Relaxed structures: Y3GaN

One point defect at a time was put into Y3GaN: Ga vacancy; Y vacancy. The perfect cell has 40 atoms. Its lattice was held, and the atoms relaxed.

A neutral Ga vacancy in Y3GaN (Pm-3m), 40-atom cell, relaxed in r2SCAN:
{"group": "Pm-3m", "cell": {"a": 9.473}, "sites": [["Ga", "1b", 0.5, 0.5, 0.5], ["Ga", "3c", 0, 0.5, 0.5], ["Ga", "3d", 0, 0, 0.5], ["N", "8g", 0.2494, 0.2494, 0.2494], ["Y", "12i", 0, 0.2537, 0.2537], ["Y", "12j", 0.2502, 0.2502, 0.5]]}

A neutral Ga vacancy in Y3GaN (Pm-3m), 40-atom cell, relaxed in PBEsol:
{"group": "Pm-3m", "cell": {"a": 9.385}, "sites": [["Ga", "1b", 0.5, 0.5, 0.5], ["Ga", "3c", 0, 0.5, 0.5], ["Ga", "3d", 0, 0, 0.5], ["N", "8g", 0.2491, 0.2491, 0.2491], ["Y", "12i", 0, 0.2547, 0.2547], ["Y", "12j", 0.2503, 0.2503, 0.5]]}

A neutral Y vacancy in Y3GaN (Pm-3m), 40-atom cell, relaxed in r2SCAN:
{"group": "P4/mmm", "cell": {"a": 9.473, "c": 9.473}, "sites": [["Ga", "4j", 0.258, 0.258, 0], ["Ga", "4k", 0.2502, 0.2502, 0.5], ["N", "2g", 0, 0, 0.2595], ["N", "2h", 0.5, 0.5, 0.2511], ["N", "4i", 0, 0.5, 0.2491], ["Y", "1b", 0, 0, 0.5], ["Y", "1c", 0.5, 0.5, 0], ["Y", "1d", 0.5, 0.5, 0.5], ["Y", "2e", 0, 0.5, 0.5], ["Y", "2f", 0, 0.5, 0], ["Y", "8s", 0, 0.2441, 0.2306], ["Y", "8t", 0.2497, 0.5, 0.2502]]}

A neutral Y vacancy in Y3GaN (Pm-3m), 40-atom cell, relaxed in PBEsol:
{"group": "P4/mmm", "cell": {"a": 9.385, "c": 9.385}, "sites": [["Ga", "4j", 0.2584, 0.2584, 0], ["Ga", "4k", 0.25, 0.25, 0.5], ["N", "2g", 0, 0, 0.2593], ["N", "2h", 0.5, 0.5, 0.2508], ["N", "4i", 0, 0.5, 0.2494], ["Y", "1b", 0, 0, 0.5], ["Y", "1c", 0.5, 0.5, 0], ["Y", "1d", 0.5, 0.5, 0.5], ["Y", "2e", 0, 0.5, 0.5], ["Y", "2f", 0, 0.5, 0], ["Y", "8s", 0, 0.2445, 0.2307], ["Y", "8t", 0.2497, 0.5, 0.2503]]}
